Relaxed structures: amorphous In82Zn11Ge7 oxide

A learned potential made each cell by melting and quenching, and DFT then relaxed it at 0 K.

A cell of the glass, with its volume free (Ge3In32O58Zn4), relaxed in r2SCAN+rVV10:
97
Lattice="10.8398 0 0 0 10.8398 0 0 0 10.8398" pbc="T T T"
O 10.548 8.537 0.294
O 9.509 0.867 0.364
Ge 3.999 5.227 0.378
O 8.943 6.125 0.426
In 1.102 3.299 0.585
In 3.486 10.461 0.661
In 5.134 2.482 1.067
O 0.572 5.214 1.248
In 5.776 8.269 1.214
In 6.865 5.465 1.286
O 3.245 3.99 1.415
O 7.701 9.165 1.352
O 1.554 10.515 1.502
O 2.167 7.69 1.606
O 4.644 6.288 1.691
Ge 9.835 5.508 1.916
In 8.5 0.276 2.022
O 6.743 1.481 2.018
O 8.545 4.298 2.095
O 0.814 2.148 2.245
O 3.86 1.204 2.264
In 0.527 8.763 2.29
O 4.535 9.404 2.42
O 5.819 3.983 2.537
O 6.906 6.927 2.871
O 9.882 6.864 3.039
O 9.832 9.804 3.125
In 5.497 0.349 3.369
In 3.949 4.617 3.373
In 3.339 7.877 3.385
In 8.286 8.443 3.436
In 2.213 0.562 3.474
In 7.431 3.201 3.615
O 9.031 1.799 3.661
Ge 10.695 2.436 3.679
O 1.84 9.287 3.938
O 7.281 10.269 3.885
O 10.695 4.173 3.986
O 2.69 6.071 4.157
O 2.863 3.236 4.566
O 0.693 1.304 4.739
O 4.022 0.334 4.921
O 6.332 1.922 4.917
In 6.535 6.276 4.873
O 8.073 4.723 5.029
Zn 9.546 6.097 4.991
O 4.836 7.774 5
In 1.411 4.821 5.243
O 5.075 4.861 5.216
O 8.088 7.549 5.438
Zn 0.47 9.061 5.351
In 8.047 0.556 5.537
O 0.239 7.121 5.587
In 4.373 2.372 5.719
In 4.863 9.597 6.147
O 9.634 9.959 6.054
Zn 8.921 3.767 6.544
In 4.107 6.219 6.605
O 1.616 9.984 6.621
O 9.177 1.873 6.721
O 6.775 10.151 6.732
In 0.255 0.737 6.835
O 10.628 4.692 6.824
O 2.256 5.482 7.069
In 8.356 8.766 7.249
O 1.757 2.142 7.367
In 0.475 6.893 7.606
O 4.202 8.125 7.613
O 4.523 2.953 7.653
O 4.32 0.039 7.83
O 5.655 5.825 7.954
In 1.217 3.913 8.291
O 8.128 4.07 8.337
In 2.717 9.475 8.269
O 9.255 7.232 8.463
In 6.104 3.853 8.582
O 10.287 0.246 8.7
In 3.27 1.687 8.818
O 1.329 8.193 8.97
O 7.649 9.452 9.137
In 6.014 10.753 9.133
O 6.937 1.811 9.185
Zn 5.142 7.288 9.224
In 8.983 1.767 9.259
O 0.565 5.665 9.339
In 9.386 5.212 9.409
O 2.221 0.036 9.771
O 10.407 3.273 9.815
O 2.474 3.331 9.892
O 3.384 6.269 10
O 4.811 9.189 10.344
O 4.629 1.141 10.432
In 8.55 8.16 10.466
In 0.271 10.524 10.513
O 6.592 6.974 10.604
O 5.492 4.283 10.673
In 1.413 7.004 10.682

A cell of the glass, with its volume free (Ge3In34O62Zn5), relaxed in r2SCAN+rVV10:
104
Lattice="11.0721 0 0 0 11.0721 0 0 0 11.0721" pbc="T T T"
O 7.432 2.266 0.092
In 6.679 8.68 0.149
O 0.27 9.594 0.114
O 5.204 7.147 0.532
O 10.722 1.173 0.65
In 9.438 5.9 0.638
O 0.581 6.243 0.556
O 5.123 3.53 0.681
O 2.323 3.537 0.764
O 8.64 7.876 0.802
In 8.623 0.689 0.861
O 5.025 0.775 0.891
In 1.57 8.108 0.917
O 3.231 9.308 1.22
Zn 10.315 2.929 1.47
O 7.398 5.196 1.549
In 3.424 1.932 1.794
In 6.855 3.184 1.978
In 1.757 5.017 1.964
O 6.143 9.223 2.082
In 0.288 10.968 2.244
O 9.329 10.42 2.326
In 4.499 7.948 2.378
O 8.663 2.244 2.458
O 2.565 6.832 2.504
Zn 5.84 11 2.589
O 9.71 6.291 2.711
In 9.503 8.42 2.727
O 0.258 3.805 2.881
O 0.572 8.858 2.852
O 2.033 0.749 2.996
O 2.921 3.606 3.334
In 7.409 6.134 3.447
O 4.537 0.948 3.613
O 5.977 3.376 3.798
O 5.344 6.409 3.764
O 10.691 1.122 4.094
O 8.042 7.976 4.127
O 7.141 0.25 4.161
Zn 8.731 1.574 4.329
In 1.375 2.442 4.267
In 10.367 5.025 4.253
In 1.841 7.827 4.267
O 3.815 8.727 4.291
In 4.412 4.503 4.529
O 8.422 4.836 4.695
In 3.284 10.755 4.716
In 5.785 1.679 5.23
O 0.29 6.642 5.16
In 7.644 9.663 5.273
O 3.083 6.047 5.382
O 9.74 9.483 5.632
O 0.565 3.895 5.734
O 1.661 9.415 5.732
In 0.192 10.915 5.661
In 4.858 7.299 5.762
O 1.981 1.087 5.854
O 7.676 2.299 5.863
O 4.253 3.016 6.149
O 5.816 5.358 6.347
O 4.63 0.103 6.396
O 6.199 8.688 6.385
In 7.687 4.26 6.518
In 10.19 7.747 6.566
In 1.568 5.608 6.695
O 10.07 1.135 6.752
O 8.528 6.607 7.084
O 7.665 10.756 7.329
In 10.897 2.95 7.495
O 3.708 7.726 7.588
In 3.231 1.122 7.679
O 0.808 7.348 7.714
Zn 2.064 8.887 7.663
In 4.862 4.19 7.811
O 9.296 4.14 7.864
In 5.804 9.97 7.946
Ge 9.12 0.328 8.024
O 1.165 1.833 8.588
O 6.551 3.263 8.638
O 1.262 4.655 8.556
O 10.271 10.127 8.591
Ge 8.31 6.716 8.815
O 2.359 10.427 8.762
O 3.809 2.801 8.963
O 4.943 0.393 9.11
O 7.527 8.223 9.215
O 9.348 1.494 9.295
O 4.697 5.751 9.282
Ge 4.02 7.394 9.325
Zn 0.776 6.327 9.571
O 9.913 6.975 9.598
In 8.457 3.384 9.65
O 4.958 8.895 9.68
In 2.026 3.164 9.933
O 7.667 5.476 9.891
In 0.689 0.235 9.95
O 2.44 7.435 10.065
In 5.555 2.043 10.206
In 9.513 9.025 10.266
O 7.876 10.355 10.645
In 3.748 10.512 10.67
O 2.413 1.039 11.002
O 9.936 4.024 11.015
In 5.857 5.326 11.057

A cell of the glass, with its volume free (Ge3In34O61Zn4), relaxed in r2SCAN+rVV10:
102
Lattice="10.9323 0 0 0 10.9323 0 0 0 10.9323" pbc="T T T"
O 5.366 2.026 0.102
O 3.36 5.388 0.072
O 2.043 2.216 0.242
In 10.614 8.291 0.319
O 0.744 4.476 0.387
O 4.044 10.583 0.53
In 5.256 5.96 0.608
Zn 7.684 8.49 0.622
In 9.99 0.459 1.103
In 6.955 3.21 1.167
O 0.963 9.93 1.168
In 9.682 5.351 1.303
In 1.933 6.273 1.283
O 6.637 10.114 1.252
In 3.715 1.491 1.371
O 9.257 9.477 1.379
Ge 1.107 3.15 1.555
In 4.898 9.007 1.722
O 2.789 8.341 1.948
O 8.281 1.608 1.97
O 0.054 7.011 1.996
O 8.311 7.043 2.015
O 0.195 1.756 2.257
O 5.636 4.543 2.269
O 5.321 7.095 2.514
O 2.605 2.981 2.617
O 8.27 4.359 2.589
O 5.314 1.839 2.794
O 0.069 4.17 2.79
Ge 1.689 9.474 2.874
In 6.875 0.473 3.144
O 2.549 0.121 3.167
O 2.434 5.777 3.228
In 7.044 5.974 3.339
In 9.454 8.381 3.301
In 9.332 2.867 3.634
O 5.35 9.819 3.578
In 4.421 3.528 3.698
O 0.219 9.484 3.862
In 3.841 7.002 4.1
O 8.276 10.128 4.077
In 1.57 1.807 4.164
In 0.81 5.292 4.444
O 2.618 8.708 4.482
O 8.072 7.493 4.678
O 10.63 1.637 4.944
O 7.857 1.928 4.921
In 3.908 10.702 4.856
O 3.531 1.921 5.011
O 4.075 4.979 5.143
In 6.663 9.066 5.212
O 9.857 4.335 5.287
O 7.113 5.078 5.32
O 10.864 6.974 5.31
O 1.561 3.65 5.532
O 5.279 7.531 5.501
In 9.203 0.256 5.7
O 5.692 10.922 5.814
In 8.952 6.069 5.962
In 1.16 8.623 6.044
Zn 7.269 3.242 6.236
In 5.494 5.687 6.529
O 2.714 10.344 6.573
In 10.782 3.088 6.734
In 3.289 3.165 6.702
O 7.81 9.931 6.826
O 10.603 9.892 6.816
O 5.47 3.586 7.063
Zn 6.425 0.308 7.48
O 9.529 1.495 7.481
O 1.767 7.185 7.62
O 1.313 2.006 7.892
O 8.147 4.102 7.898
O 8.982 6.91 7.866
O 3.98 1.619 8.11
Ge 3.449 10.886 8.075
O 5.128 6.645 8.298
In 8.867 8.992 8.261
O 0.096 4.457 8.401
In 0.219 0.255 8.514
O 3.22 4.266 8.543
O 4.952 10.104 8.63
In 0.087 6.517 8.692
O 6.881 1.472 8.936
In 5.234 3.06 9.112
In 3.213 6.401 9.086
In 8.755 2.492 9.191
O 2.138 10.5 9.186
Zn 5.788 8.196 9.26
O 10.491 9.302 9.442
In 1.546 3.377 9.506
In 7.922 5.511 9.502
O 7.339 9.396 9.65
O 10.186 1.275 10.156
O 6.162 4.451 10.308
In 6.026 0.073 10.382
O 9.711 6.509 10.384
O 1.505 7.372 10.35
O 6.862 6.971 10.606
O 4.328 7.997 10.634
O 8.666 3.871 10.836
In 2.566 9.25 10.757

A cell of the glass, with its volume free (Ge3In32O58Zn4), relaxed in r2SCAN+rVV10:
97
Lattice="10.7878 0 0 0 10.7878 0 0 0 10.7878" pbc="T T T"
O 3.982 0.202 0.008
O 0.995 9.542 0.189
In 1.507 5.582 0.319
O 10.188 1.441 0.443
O 5.792 2.361 0.434
O 7.196 0.204 0.747
In 4.714 6.939 0.735
Zn 6.424 4.301 0.789
Ge 7.235 9.202 0.757
O 3.423 5.221 1.01
O 8.235 3.76 1.211
O 0.253 4.136 1.151
In 2.869 9.745 1.209
In 10.286 8.324 1.276
In 1.284 2.227 1.751
O 1.181 7.11 1.788
Ge 6.182 1.448 1.988
Zn 9.314 1.211 2.132
O 5.865 5.743 2.166
O 9.009 6.849 2.239
O 3.966 8.316 2.158
In 9.503 4.86 2.448
O 7.029 8.806 2.512
O 2.074 0.341 2.617
O 5.029 0.275 2.628
O 9.84 10.045 2.614
O 5.561 2.874 2.974
In 4.176 4.624 2.952
O 7.642 1.25 3.111
O 2.65 3.152 3.081
O 10.754 1.98 3.435
Ge 1.348 6.738 3.478
In 7.209 6.688 3.455
In 5.066 9.123 3.707
In 3.711 1.329 3.93
O 0.233 5.391 3.949
O 2.933 6.175 3.854
O 8.099 4.654 4.024
In 8.17 10.037 3.964
In 0.607 10.578 4.043
O 0.905 8.25 4.222
In 1.144 3.504 4.645
In 6.673 3.228 4.818
O 5.38 7.301 4.752
O 3.653 10.162 4.767
O 4.839 4.443 5.049
O 6.596 9.698 5.225
O 8.126 7.241 5.263
O 2.366 1.968 5.445
O 9.61 9.727 5.403
O 5.221 1.814 5.604
In 9.112 5.461 5.774
In 3.758 6.261 5.8
O 10.451 3.714 6.132
O 2.335 4.708 6.145
O 1.134 10.385 6.056
O 8.083 1.361 6.248
In 0.228 8.229 6.195
In 3.837 3.17 6.592
O 7.568 4.187 6.614
In 6.456 7.759 6.567
In 3.056 9.619 6.6
In 6.193 0.328 6.734
O 2.265 7.71 6.908
Zn 1.409 1.263 7.054
O 10.448 6.412 7.086
In 9.266 10.551 7.275
In 9.051 2.819 7.424
O 5.038 6.266 7.449
O 5.043 9.232 7.352
In 1.002 4.653 7.731
O 2.326 2.624 8.067
O 7.617 6.751 8.072
O 10.47 1.236 8.171
O 10.43 8.951 8.171
In 6.586 4.873 8.342
O 7.53 10.425 8.39
O 5.148 0.914 8.529
O 4.754 3.679 8.466
O 2.364 10.191 8.558
O 10.087 4.247 8.809
Zn 4.045 5.516 9.041
In 9.291 7.341 8.964
O 2.164 5.72 9.122
In 1.597 8.126 9.108
O 7.804 2.967 9.174
In 4.561 9.634 9.351
In 6.883 1.202 9.691
In 3.791 2.099 9.684
In 0.806 0.498 9.835
O 5.761 5.518 10.189
O 0.071 7.005 10.236
O 3.379 8.023 10.179
In 9.559 3.288 10.498
O 1.954 2.097 10.632
O 5.92 8.541 10.645
O 8.697 8.69 10.74

A cell of the glass, with its volume free (Ge3In32O59Zn5), relaxed in r2SCAN+rVV10:
99
Lattice="10.8253 0 0 0 10.8253 0 0 0 10.8253" pbc="T T T"
O 5.552 2.372 0.056
O 0.957 8.97 0.532
O 2.433 1.278 0.649
O 3.577 9.724 0.626
O 0.369 6.116 0.656
O 6.329 7.86 0.727
O 8.529 5.511 0.93
In 7.906 9.271 0.919
O 9.394 0.151 1.182
O 2.752 4.035 1.358
O 5.55 4.83 1.38
O 3.571 6.684 1.448
O 0.026 2.879 1.474
Ge 1.756 2.608 1.551
In 6.457 1.188 1.723
Zn 10.659 9.755 2.042
In 2.278 8.177 2.099
O 7.919 2.53 2.183
O 9.288 8.284 2.196
In 3.303 0.176 2.424
In 7.38 4.518 2.472
In 10.078 6.386 2.501
In 5.373 7.674 2.543
O 6.895 9.994 2.714
In 9.644 1.589 2.847
In 3.881 4.875 2.925
O 2.21 1.873 3.085
O 1.506 9.901 3.1
O 5.009 1.18 3.187
O 1.118 6.875 3.286
O 4.075 9.138 3.256
O 9.086 4.932 3.586
O 6.941 7.186 3.847
O 9.76 10.53 3.888
O 5.785 4.272 3.975
In 8.271 8.953 4.024
O 4.173 6.602 4.131
Zn 5.698 10.516 4.299
O 2.456 4.418 4.386
O 10.628 2.43 4.48
O 9.716 7.719 4.925
O 7.678 2.181 5.026
In 1.87 2.538 5.01
In 1.727 6.176 5.144
Zn 3.846 8.393 5.145
In 0.559 9.823 5.081
In 9.247 3.701 5.285
In 5.92 5.971 5.287
In 5.766 2.798 5.551
O 7.258 9.968 5.598
O 1.936 8.265 5.756
O 4.674 10.014 5.849
O 3.863 2.183 5.943
O 1.685 0.603 5.951
O 7.873 5.261 6.142
O 10.519 5.5 6.104
Ge 9.077 6.63 6.144
In 8.286 0.765 6.505
O 5.083 7.437 6.555
O 5.082 4.546 6.836
O 10.148 10.364 6.773
In 3.508 0.27 7.089
O 1.381 3.189 7.111
O 9.444 2.551 7.164
O 2.402 5.834 7.227
O 8.306 7.695 7.303
In 6.412 8.958 7.291
In 0.387 1.313 7.519
O 6.618 2.141 7.604
In 3.385 3.448 7.711
In 2.089 7.931 7.866
In 0.461 5.115 8.018
Zn 9.493 9.044 8.145
In 4.773 6.116 8.223
In 7.96 3.629 8.332
O 2.242 9.92 8.318
O 0.185 7.426 8.446
O 8.021 10.586 8.375
O 5.093 9.985 8.599
O 3.749 1.629 8.674
O 9.257 5.224 8.919
O 6.186 7.489 8.971
In 5.758 1.037 9.211
O 0.17 0.682 9.454
O 6.545 4.803 9.495
O 3.338 7.235 9.462
O 3.967 4.551 9.624
O 1.115 4.251 9.754
In 8.994 0.753 10.043
In 7.795 6.556 9.981
O 8.686 2.761 10.087
O 8.92 8.373 10.081
In 4.83 8.626 10.224
In 1.894 10.542 10.248
Zn 10.726 7.67 10.384
Ge 5.379 4.076 10.63
O 6.897 0.108 10.808
In 10.043 4.23 10.809
In 2.385 5.629 10.785
